Relaxed structures from a DFT study of As substituting for Si at the coincidence interface of C54 TiSi2(001) with Ti-terminated TiN(111)

They can include metastable forms and reference structures, such as a clean host or a free molecule. Learned potentials proposed many of the starting structures, and made any amorphous part.

A periodic cell (AsN57Si83Ti118), relaxed in r2SCAN with the first 59 atoms held:
259
Lattice="11.873 4.1324 0 2.3153 12.3972 0 -0.4881 -0.3071 22.7451" pbc="T T T"
N 1.489 0.721 18.71
N 5.993 2.881 18.668
N 3.136 3.07 18.7
N 7.623 5.269 18.695
N 4.684 5.479 18.718
N 9.222 7.666 18.739
N 3.45 8.088 18.72
N 10.833 10.036 18.676
N 7.937 10.29 18.726
N 2.166 10.709 18.737
N 12.441 12.46 18.709
N 9.554 12.662 18.678
N 6.671 12.865 18.701
N 11.152 15.067 18.676
N 10.489 5.062 18.759
N 1.853 5.725 18.753
N 12.097 7.457 18.769
N 6.315 7.886 18.763
N 5.061 10.464 18.775
Ti 6.109 4.567 19.762
Ti 10.93 11.698 19.77
Ti 0.026 -0.016 19.913
Ti 4.564 2.109 19.883
Ti 1.655 2.391 19.912
Ti 8.968 4.285 19.94
Ti 7.717 6.919 19.888
Ti 4.81 7.104 19.927
Ti 12.232 9.164 19.925
Ti 9.324 9.356 19.869
Ti 3.497 9.743 19.923
Ti 8.077 11.992 19.931
Ti 5.141 12.143 19.874
Ti 12.467 14.15 19.894
Ti 9.672 14.332 19.906
Ti 3.227 4.673 19.955
Ti 10.572 6.721 20.025
Ti 1.941 7.447 19.95
Ti 6.492 9.552 20.028
Si 1.203 1.204 22.134
Si 3.486 2.709 22.093
Si 8.522 5.519 22.101
Si 6.182 6.657 22.086
Si 1.659 9.376 22.079
Si 10.833 9.557 22.088
Si 8.543 10.79 22.101
Si 3.856 11.013 22.117
Si 8.488 13.602 22.071
Si 10.798 15.091 22.109
Si 3.765 5.577 22.229
Si 1.316 6.602 22.236
Ti 6.071 3.892 22.257
Ti 1.279 3.96 22.319
Ti 10.782 3.991 22.339
Ti 3.899 8.213 22.34
Ti 8.494 8.15 22.325
Ti 6.212 12.269 22.303
Ti 10.915 12.4 22.256
Si 10.831 6.714 22.496
Si 6.184 9.599 22.482
Ti 5.423 2.258 1.523
Ti 12.559 14.655 1.531
Si 3.08 3.669 1.623
Si 7.862 3.657 1.592
Si 5.37 5.002 1.603
Ti 7.806 6.383 1.619
Si 3.037 9.109 1.635
Ti 10.184 10.52 1.601
Si 3.067 11.898 1.623
Si 7.848 11.872 1.648
Si 12.611 11.918 1.594
Si 5.352 13.271 1.594
Si 10.115 13.263 1.581
Ti 0.71 2.229 1.717
Si 10.132 5.03 1.69
Ti 3.051 6.387 1.678
Si 5.483 7.769 1.701
Si 10.175 7.777 1.723
Si 7.808 9.118 1.713
Si 12.502 9.126 1.68
Ti 5.395 10.542 1.7
Ti 3.069 2.259 3.749
Si 5.496 3.633 3.736
Si 10.221 11.938 3.741
Si 7.735 13.278 3.727
Si 12.488 13.285 3.736
Si 0.658 0.834 3.819
Si 10.245 3.639 3.771
Si 0.723 3.655 3.793
Si 3.044 4.991 3.775
Si 7.779 4.973 3.787
Ti 5.447 6.358 3.791
Ti 10.194 6.377 3.833
Si 3.089 7.776 3.783
Si 7.848 7.754 3.809
Si 5.408 9.125 3.799
Si 10.156 9.154 3.789
Ti 3.038 10.522 3.78
Ti 7.808 10.529 3.797
Ti 12.554 10.549 3.764
Si 5.45 11.945 3.791
Ti 10.151 14.655 3.754
Si 4.327 1.621 5.862
Si 1.851 2.904 5.892
Si 6.611 2.949 5.919
Ti 4.264 4.327 5.902
Ti 9.024 4.319 5.945
Si 1.894 5.699 5.859
Si 6.685 5.694 5.948
Si 4.218 7.066 5.889
Ti 6.618 8.431 5.917
Ti 1.864 8.498 5.877
Ti 11.37 8.457 5.898
Si 9.022 9.827 5.904
Si 4.269 9.859 5.894
Si 6.578 11.196 5.892
Si 11.334 11.228 5.892
Ti 4.234 12.594 5.934
Ti 8.981 12.604 5.862
Si 11.401 14.001 5.916
Si 13.68 15.353 5.945
Si 11.441 5.703 5.963
Si 8.955 7.043 5.954
Si 1.882 7.048 7.896
Ti 1.902 4.31 7.985
Si 11.318 7.105 8.042
Ti 4.268 8.46 7.991
Si 6.674 9.852 8.003
Si 11.389 9.857 7.991
Si 9.003 11.199 7.97
Ti 6.585 12.623 7.962
Si 9.042 13.965 8.002
Si 1.945 1.58 8.091
Si 4.224 2.955 8.057
Si 4.27 5.739 8.056
Si 9.051 5.717 8.11
Si 6.567 7.058 8.088
Ti 8.989 8.461 8.089
Si 1.948 9.864 8.059
Si 4.224 11.181 8.057
Ti 11.38 12.587 8.112
Si 11.307 15.314 8.115
Ti 6.61 4.325 8.163
Ti 11.43 4.328 8.163
Si 7.795 11.905 9.93
Si 12.509 9.014 9.982
Ti 0.589 2.259 10.13
Ti 5.55 2.286 10.094
Ti 2.882 6.367 10.083
Si 3.171 9.062 10.149
Ti 10.208 10.523 10.116
Ti 5.531 10.579 10.113
Ti 7.764 6.269 10.181
Si 5.515 7.935 10.203
Ti 12.659 14.813 10.175
Si 2.946 3.523 10.308
Si 7.873 3.569 10.331
Si 10.133 7.881 10.335
Si 7.851 9.13 10.345
Si 3.346 11.864 10.345
Si 5.592 13.336 10.299
Si 10.175 5.084 10.365
Si 5.121 5.169 10.361
As 12.479 12.108 10.443
Si 9.93 13.104 10.363
Ti 12.162 9.087 12.432
Ti 8.092 11.947 12.409
Ti -0.089 0.022 12.548
Ti 4.442 2.152 12.525
Ti 8.992 4.329 12.528
Ti 6.192 4.516 12.541
Ti 3.29 4.79 12.505
Ti 10.582 6.669 12.508
Ti 4.846 7.082 12.48
Ti 1.976 7.407 12.547
Ti 6.43 9.498 12.512
Ti 3.562 9.857 12.479
Ti 5.137 12.139 12.524
Ti 9.687 14.383 12.51
Ti 1.647 2.384 12.561
Ti 9.336 9.305 12.567
Ti 10.929 11.743 12.57
Ti 7.73 6.963 12.669
Ti 12.551 14.092 12.673
N 2.983 1.411 13.728
N 0.117 1.66 13.734
N 4.62 3.823 13.698
N 1.729 4.062 13.664
N 6.219 6.203 13.727
N 3.34 6.438 13.722
N 10.718 8.369 13.719
N 4.936 8.804 13.681
N 2.103 9.047 13.715
N 12.341 10.768 13.676
N 9.433 10.994 13.704
N 6.566 11.205 13.666
N 3.653 11.457 13.735
N 11.036 13.394 13.743
N 8.169 13.603 13.682
N 7.509 3.601 13.762
N 9.107 5.998 13.759
N 7.828 8.626 13.759
N 12.669 15.778 13.766
Ti 1.488 0.702 14.948
Ti 5.975 2.875 14.918
Ti 3.102 3.095 14.938
Ti 4.728 5.488 14.934
Ti 1.835 5.696 14.916
Ti 12.1 7.452 14.93
Ti 3.451 8.106 14.936
Ti 10.847 10.057 14.919
Ti 7.933 10.274 14.931
Ti 5.064 10.482 14.923
Ti 9.555 12.665 14.92
Ti 6.672 12.868 14.91
Ti 10.477 5.057 14.965
Ti 7.601 5.271 14.964
Ti 9.222 7.679 14.977
Ti 6.325 7.884 14.964
Ti 2.197 10.7 14.964
Ti 12.453 12.441 14.955
Ti 11.171 15.055 14.969
N -0.009 -0.013 16.238
N 4.482 2.144 16.197
N 1.604 2.378 16.223
N 8.991 4.338 16.231
N 6.094 4.545 16.207
N 3.214 4.766 16.208
N 10.61 6.722 16.235
N 7.72 6.944 16.237
N 4.828 7.157 16.224
N 1.959 7.372 16.216
N 12.217 9.114 16.212
N 9.329 9.33 16.22
N 6.442 9.545 16.229
N 3.575 9.763 16.23
N 10.938 11.717 16.204
N 8.05 11.938 16.204
N 5.184 12.149 16.214
N 12.566 14.117 16.229
N 9.669 14.325 16.206
Ti 2.983 1.427 17.487
Ti 0.115 1.66 17.528
Ti 7.489 3.607 17.467
Ti 4.59 3.825 17.469
Ti 1.723 4.046 17.513
Ti 9.105 5.998 17.522
Ti 6.206 6.22 17.488
Ti 3.338 6.424 17.503
Ti 10.726 8.386 17.507
Ti 7.816 8.602 17.527
Ti 4.951 8.83 17.53
Ti 2.058 9.041 17.502
Ti 12.335 10.778 17.476
Ti 9.438 10.982 17.462
Ti 6.56 11.204 17.51
Ti 3.684 11.434 17.497
Ti 11.06 13.392 17.474
Ti 8.183 13.603 17.472
Ti 12.685 15.789 17.519

A periodic cell (AsN57Si83Ti118), relaxed in r2SCAN with the first 59 atoms held:
259
Lattice="11.873 4.1324 0 2.3153 12.3972 0 -0.4881 -0.3071 22.7451" pbc="T T T"
N 1.489 0.721 18.71
N 5.993 2.881 18.668
N 3.136 3.07 18.7
N 7.623 5.269 18.695
N 4.684 5.479 18.718
N 9.222 7.666 18.739
N 3.45 8.088 18.72
N 10.833 10.036 18.676
N 7.937 10.29 18.726
N 2.166 10.709 18.737
N 12.441 12.46 18.709
N 9.554 12.662 18.678
N 6.671 12.865 18.701
N 11.152 15.067 18.676
N 10.489 5.062 18.759
N 1.853 5.725 18.753
N 12.097 7.457 18.769
N 6.315 7.886 18.763
N 5.061 10.464 18.775
Ti 6.109 4.567 19.762
Ti 10.93 11.698 19.77
Ti 0.026 -0.016 19.913
Ti 4.564 2.109 19.883
Ti 1.655 2.391 19.912
Ti 8.968 4.285 19.94
Ti 7.717 6.919 19.888
Ti 4.81 7.104 19.927
Ti 12.232 9.164 19.925
Ti 9.324 9.356 19.869
Ti 3.497 9.743 19.923
Ti 8.077 11.992 19.931
Ti 5.141 12.143 19.874
Ti 12.467 14.15 19.894
Ti 9.672 14.332 19.906
Ti 3.227 4.673 19.955
Ti 10.572 6.721 20.025
Ti 1.941 7.447 19.95
Ti 6.492 9.552 20.028
Si 1.203 1.204 22.134
Si 3.486 2.709 22.093
Si 8.522 5.519 22.101
Si 6.182 6.657 22.086
Si 1.659 9.376 22.079
Si 10.833 9.557 22.088
Si 8.543 10.79 22.101
Si 3.856 11.013 22.117
Si 8.488 13.602 22.071
Si 10.798 15.091 22.109
Si 3.765 5.577 22.229
Si 1.316 6.602 22.236
Ti 6.071 3.892 22.257
Ti 1.279 3.96 22.319
Ti 10.782 3.991 22.339
Ti 3.899 8.213 22.34
Ti 8.494 8.15 22.325
Ti 6.212 12.269 22.303
Ti 10.915 12.4 22.256
Si 10.831 6.714 22.496
Si 6.184 9.599 22.482
Ti 5.422 2.257 1.522
Ti 12.556 14.653 1.532
Si 3.078 3.67 1.627
Si 7.861 3.657 1.589
Si 5.367 5.001 1.6
Ti 7.804 6.383 1.618
Si 3.035 9.112 1.634
Ti 10.182 10.518 1.599
Si 3.064 11.897 1.625
Si 7.846 11.87 1.647
Si 12.606 11.916 1.597
Si 5.35 13.271 1.595
Si 10.113 13.261 1.578
Ti 0.708 2.228 1.718
Si 10.13 5.028 1.691
Ti 3.049 6.387 1.681
Si 5.481 7.77 1.701
Si 10.173 7.776 1.723
Si 7.806 9.117 1.713
Si 12.5 9.123 1.681
Ti 5.393 10.542 1.7
Si 5.491 3.633 3.731
Si 10.215 11.936 3.735
Si 7.73 13.276 3.723
Si 12.486 13.284 3.739
Ti 10.145 14.655 3.747
Si 0.653 0.833 3.821
Ti 3.064 2.257 3.753
Si 10.242 3.636 3.772
Si 0.72 3.653 3.795
Si 3.028 4.996 3.785
Si 7.772 4.973 3.785
Ti 5.439 6.357 3.785
Ti 10.187 6.377 3.834
Si 3.073 7.782 3.781
Si 7.841 7.753 3.809
Si 5.4 9.126 3.8
Si 10.15 9.154 3.786
Ti 3.034 10.521 3.783
Ti 7.801 10.528 3.796
Ti 12.551 10.546 3.769
Si 5.444 11.944 3.794
Si 4.321 1.608 5.868
Si 1.843 2.899 5.898
Si 6.606 2.943 5.913
Ti 4.256 4.316 5.893
Ti 9.018 4.323 5.941
Si 1.887 5.723 5.891
Si 6.672 5.698 5.945
Si 4.213 7.091 5.871
Ti 6.612 8.434 5.92
Ti 11.36 8.45 5.893
Ti 1.851 8.486 5.893
Si 9.012 9.824 5.902
Si 4.26 9.853 5.905
Si 6.569 11.192 5.893
Si 11.319 11.224 5.879
Ti 4.222 12.586 5.938
Ti 8.975 12.601 5.855
Si 11.392 14.002 5.902
Si 11.433 5.699 5.964
Si 8.947 7.044 5.954
Si 13.674 15.342 5.951
Si 4.202 2.92 8.046
Ti 1.901 4.304 7.995
Si 4.21 5.778 7.955
Si 1.795 7.082 7.999
Si 11.313 7.108 8.039
Ti 4.243 8.451 8.012
Si 6.662 9.856 8.01
Si 11.361 9.86 7.978
Si 8.994 11.203 7.965
Ti 6.578 12.614 7.972
Si 9.031 13.951 8.001
Si 1.938 1.573 8.102
Si 9.038 5.717 8.112
Si 6.549 7.072 8.088
Ti 8.981 8.462 8.09
Si 1.929 9.838 8.083
Si 4.208 11.171 8.063
Ti 11.361 12.595 8.07
Si 11.307 15.316 8.091
Ti 6.596 4.325 8.154
Ti 11.421 4.32 8.166
Si 7.854 11.965 9.935
Si 12.49 9.068 9.961
Ti 0.56 2.247 10.133
Ti 5.57 2.291 10.098
Ti 2.943 6.297 10.082
Ti 10.181 10.516 10.111
Ti 5.534 10.608 10.117
Ti 7.745 6.265 10.182
Si 5.51 8.013 10.23
Si 3.042 8.941 10.212
Ti 12.613 14.772 10.175
Si 2.863 3.492 10.333
Si 7.909 3.55 10.312
Si 10.122 7.877 10.338
Si 3.312 11.824 10.343
Si 12.491 12.007 10.346
Si 10.158 13.146 10.336
Si 5.608 13.328 10.311
As 5.212 5.11 10.37
Si 10.166 5.06 10.366
Si 7.848 9.132 10.351
Ti 12.167 9.105 12.413
Ti 8.086 11.934 12.409
Ti 4.445 2.137 12.531
Ti 8.989 4.329 12.532
Ti 3.286 4.784 12.519
Ti 10.584 6.669 12.508
Ti 4.845 7.094 12.495
Ti 1.988 7.42 12.498
Ti 6.429 9.501 12.513
Ti 3.562 9.858 12.482
Ti 10.949 11.74 12.549
Ti 5.133 12.139 12.528
Ti 9.692 14.376 12.495
Ti -0.09 0.023 12.552
Ti 1.643 2.382 12.565
Ti 6.195 4.51 12.566
Ti 9.339 9.308 12.569
Ti 7.736 6.967 12.675
Ti 12.553 14.092 12.671
N 2.982 1.411 13.732
N 0.116 1.662 13.738
N 4.621 3.816 13.699
N 1.729 4.063 13.664
N 6.221 6.205 13.729
N 3.338 6.441 13.721
N 10.725 8.371 13.713
N 4.937 8.806 13.687
N 2.106 9.047 13.714
N 12.35 10.774 13.67
N 9.44 10.996 13.698
N 6.564 11.204 13.671
N 3.651 11.459 13.737
N 11.039 13.392 13.739
N 8.174 13.598 13.679
N 7.514 3.591 13.763
N 9.108 5.997 13.761
N 7.828 8.63 13.762
N 12.669 15.779 13.766
Ti 5.976 2.871 14.92
Ti 3.106 3.095 14.943
Ti 4.732 5.487 14.94
Ti 1.838 5.7 14.906
Ti 12.101 7.455 14.93
Ti 3.449 8.105 14.935
Ti 10.846 10.059 14.911
Ti 7.937 10.274 14.932
Ti 5.064 10.483 14.925
Ti 12.456 12.44 14.946
Ti 9.557 12.663 14.914
Ti 6.674 12.867 14.912
Ti 1.49 0.704 14.951
Ti 10.478 5.058 14.966
Ti 7.601 5.271 14.967
Ti 9.223 7.68 14.976
Ti 6.328 7.883 14.968
Ti 2.197 10.704 14.966
Ti 11.173 15.053 14.97
N -0.01 -0.013 16.24
N 4.482 2.142 16.199
N 1.604 2.379 16.224
N 8.992 4.337 16.232
N 6.095 4.544 16.209
N 3.213 4.767 16.208
N 10.611 6.723 16.235
N 7.722 6.945 16.238
N 4.828 7.157 16.224
N 1.959 7.372 16.213
N 12.219 9.116 16.208
N 9.332 9.331 16.219
N 6.444 9.545 16.23
N 3.575 9.762 16.23
N 10.941 11.717 16.2
N 8.052 11.938 16.204
N 5.184 12.148 16.215
N 12.567 14.116 16.229
N 9.671 14.322 16.206
Ti 2.984 1.427 17.488
Ti 0.115 1.66 17.528
Ti 7.489 3.606 17.466
Ti 4.591 3.825 17.47
Ti 1.724 4.046 17.512
Ti 9.105 5.998 17.522
Ti 6.206 6.22 17.489
Ti 3.338 6.424 17.503
Ti 10.726 8.387 17.506
Ti 7.817 8.602 17.527
Ti 4.951 8.829 17.531
Ti 2.058 9.042 17.501
Ti 12.335 10.778 17.473
Ti 9.439 10.982 17.462
Ti 6.561 11.204 17.51
Ti 3.684 11.434 17.498
Ti 11.061 13.391 17.473
Ti 8.184 13.602 17.471
Ti 12.685 15.789 17.521

A periodic cell (AsN57Si83Ti118), relaxed in r2SCAN with the first 59 atoms held:
259
Lattice="11.873 4.1324 0 2.3153 12.3972 0 -0.4881 -0.3071 22.7451" pbc="T T T"
N 1.489 0.721 18.71
N 5.993 2.881 18.668
N 3.136 3.07 18.7
N 7.623 5.269 18.695
N 4.684 5.479 18.718
N 9.222 7.666 18.739
N 3.45 8.088 18.72
N 10.833 10.036 18.676
N 7.937 10.29 18.726
N 2.166 10.709 18.737
N 12.441 12.46 18.709
N 9.554 12.662 18.678
N 6.671 12.865 18.701
N 11.152 15.067 18.676
N 10.489 5.062 18.759
N 1.853 5.725 18.753
N 12.097 7.457 18.769
N 6.315 7.886 18.763
N 5.061 10.464 18.775
Ti 6.109 4.567 19.762
Ti 10.93 11.698 19.77
Ti 0.026 -0.016 19.913
Ti 4.564 2.109 19.883
Ti 1.655 2.391 19.912
Ti 8.968 4.285 19.94
Ti 7.717 6.919 19.888
Ti 4.81 7.104 19.927
Ti 12.232 9.164 19.925
Ti 9.324 9.356 19.869
Ti 3.497 9.743 19.923
Ti 8.077 11.992 19.931
Ti 5.141 12.143 19.874
Ti 12.467 14.15 19.894
Ti 9.672 14.332 19.906
Ti 3.227 4.673 19.955
Ti 10.572 6.721 20.025
Ti 1.941 7.447 19.95
Ti 6.492 9.552 20.028
Si 1.203 1.204 22.134
Si 3.486 2.709 22.093
Si 8.522 5.519 22.101
Si 6.182 6.657 22.086
Si 1.659 9.376 22.079
Si 10.833 9.557 22.088
Si 8.543 10.79 22.101
Si 3.856 11.013 22.117
Si 8.488 13.602 22.071
Si 10.798 15.091 22.109
Si 3.765 5.577 22.229
Si 1.316 6.602 22.236
Ti 6.071 3.892 22.257
Ti 1.279 3.96 22.319
Ti 10.782 3.991 22.339
Ti 3.899 8.213 22.34
Ti 8.494 8.15 22.325
Ti 6.212 12.269 22.303
Ti 10.915 12.4 22.256
Si 10.831 6.714 22.496
Si 6.184 9.599 22.482
Ti 5.424 2.259 1.522
Ti 12.559 14.655 1.531
Si 3.081 3.669 1.626
Si 7.863 3.66 1.59
Si 5.368 5.003 1.604
Ti 7.805 6.383 1.619
Si 3.035 9.108 1.636
Ti 10.183 10.517 1.599
Si 3.066 11.897 1.621
Si 7.847 11.872 1.645
Si 12.608 11.916 1.598
Si 5.352 13.272 1.595
Si 10.115 13.268 1.574
Ti 0.71 2.231 1.719
Si 10.132 5.032 1.691
Ti 3.05 6.387 1.681
Si 5.483 7.769 1.702
Si 10.176 7.777 1.725
Si 7.807 9.117 1.713
Si 12.502 9.124 1.683
Ti 5.395 10.542 1.7
Si 5.495 3.635 3.736
Si 10.207 11.944 3.717
Si 7.733 13.28 3.723
Si 12.49 13.285 3.738
Ti 10.15 14.659 3.748
Si 0.664 0.83 3.814
Ti 3.068 2.258 3.754
Si 10.246 3.638 3.768
Si 0.723 3.655 3.802
Si 3.039 4.988 3.782
Si 7.776 4.975 3.785
Ti 5.444 6.36 3.794
Ti 10.192 6.378 3.837
Si 3.088 7.779 3.788
Si 7.847 7.754 3.811
Si 5.406 9.127 3.8
Si 10.156 9.151 3.793
Ti 3.038 10.522 3.78
Ti 7.807 10.528 3.795
Ti 12.558 10.544 3.77
Si 5.45 11.944 3.792
Si 11.311 11.273 5.834
Si 4.329 1.614 5.865
Si 1.854 2.904 5.902
Si 6.611 2.948 5.915
Ti 4.267 4.325 5.906
Ti 9.024 4.324 5.939
Si 1.933 5.731 5.876
Si 6.684 5.699 5.948
Si 11.448 5.684 5.95
Si 4.219 7.071 5.899
Ti 6.615 8.431 5.92
Ti 1.856 8.488 5.891
Ti 11.371 8.456 5.919
Si 9.013 9.835 5.898
Si 4.264 9.854 5.9
Si 6.573 11.191 5.893
Ti 4.234 12.591 5.934
Ti 8.982 12.606 5.852
Si 11.401 14.018 5.909
Si 13.68 15.346 5.943
Si 8.953 7.048 5.959
Ti 1.9 4.312 7.995
Si 11.313 7.004 8.039
Si 1.88 7.11 7.98
Ti 4.264 8.465 8.008
Si 6.669 9.846 8.011
As 11.419 9.844 8.029
Si 8.925 11.232 7.971
Ti 6.592 12.616 7.972
Si 9.046 13.958 7.997
Si 1.954 1.566 8.097
Si 4.242 2.95 8.059
Si 4.277 5.738 8.052
Si 9.047 5.712 8.114
Si 6.575 7.065 8.097
Ti 9.018 8.473 8.096
Si 1.93 9.854 8.074
Si 4.221 11.176 8.06
Ti 11.37 12.583 8.07
Si 11.303 15.322 8.1
Ti 6.616 4.326 8.155
Ti 11.43 4.312 8.162
Si 7.827 11.965 9.958
Ti 0.604 2.247 10.136
Ti 5.58 2.27 10.095
Si 0.796 4.853 10.082
Ti 2.943 6.364 10.093
Ti 10.188 10.516 10.107
Ti 5.523 10.57 10.116
Ti 7.77 6.269 10.185
Si 5.486 7.929 10.208
Si 3.045 8.998 10.185
Ti 12.618 14.795 10.173
Si 3.015 3.484 10.303
Si 7.87 3.578 10.327
Si 10.136 7.867 10.348
Si 7.845 9.12 10.345
Si 3.313 11.82 10.343
Si 10.155 13.146 10.333
Si 5.604 13.311 10.299
Si 10.182 5.073 10.368
Si 5.162 5.157 10.357
Si 12.505 12.071 10.371
Ti 8.086 11.938 12.418
Ti 4.444 2.151 12.516
Ti 8.993 4.328 12.531
Ti 6.194 4.513 12.549
Ti 3.282 4.787 12.503
Ti 10.584 6.667 12.514
Ti 4.848 7.079 12.489
Ti 1.978 7.42 12.515
Ti 12.147 9.107 12.452
Ti 6.43 9.495 12.511
Ti 3.564 9.855 12.48
Ti 5.133 12.14 12.521
Ti 9.692 14.377 12.495
Ti -0.087 0.023 12.553
Ti 1.644 2.393 12.564
Ti 9.335 9.306 12.568
Ti 10.944 11.741 12.552
Ti 7.73 6.961 12.67
Ti 12.551 14.089 12.664
N 2.983 1.412 13.722
N 0.118 1.662 13.738
N 4.619 3.821 13.695
N 1.724 4.067 13.667
N 6.219 6.2 13.73
N 3.338 6.439 13.717
N 10.714 8.367 13.726
N 4.936 8.803 13.683
N 2.105 9.049 13.713
N 12.345 10.776 13.68
N 9.437 10.995 13.7
N 6.564 11.204 13.667
N 3.653 11.458 13.735
N 11.038 13.392 13.74
N 8.171 13.601 13.676
N 7.511 3.594 13.76
N 9.106 5.997 13.761
N 7.827 8.625 13.761
N 12.671 15.777 13.765
Ti 1.49 0.704 14.949
Ti 5.976 2.871 14.915
Ti 3.103 3.096 14.938
Ti 4.729 5.487 14.935
Ti 1.837 5.699 14.913
Ti 12.1 7.454 14.936
Ti 3.45 8.104 14.934
Ti 10.841 10.061 14.919
Ti 7.934 10.274 14.932
Ti 5.065 10.483 14.923
Ti 12.455 12.441 14.949
Ti 9.557 12.664 14.915
Ti 6.673 12.87 14.908
Ti 10.478 5.057 14.966
Ti 7.601 5.269 14.965
Ti 9.221 7.678 14.979
Ti 6.325 7.882 14.964
Ti 2.197 10.702 14.965
Ti 11.173 15.054 14.967
N -0.009 -0.013 16.239
N 4.482 2.144 16.196
N 1.605 2.379 16.224
N 8.992 4.336 16.232
N 6.094 4.544 16.207
N 3.213 4.766 16.207
N 10.609 6.722 16.237
N 7.72 6.943 16.238
N 4.828 7.156 16.223
N 1.96 7.373 16.215
N 12.217 9.117 16.212
N 9.329 9.33 16.221
N 6.442 9.545 16.229
N 3.575 9.762 16.229
N 10.939 11.718 16.202
N 8.05 11.938 16.202
N 5.184 12.149 16.213
N 12.567 14.117 16.229
N 9.67 14.324 16.204
Ti 2.984 1.427 17.487
Ti 0.115 1.66 17.528
Ti 7.489 3.606 17.466
Ti 4.59 3.824 17.468
Ti 1.724 4.046 17.514
Ti 9.104 5.997 17.523
Ti 6.205 6.22 17.488
Ti 3.338 6.424 17.503
Ti 10.725 8.386 17.508
Ti 7.816 8.602 17.527
Ti 4.951 8.829 17.529
Ti 2.058 9.042 17.501
Ti 12.335 10.779 17.475
Ti 9.438 10.983 17.462
Ti 6.56 11.205 17.509
Ti 3.684 11.434 17.497
Ti 11.06 13.391 17.473
Ti 8.183 13.602 17.471
Ti 12.685 15.789 17.52
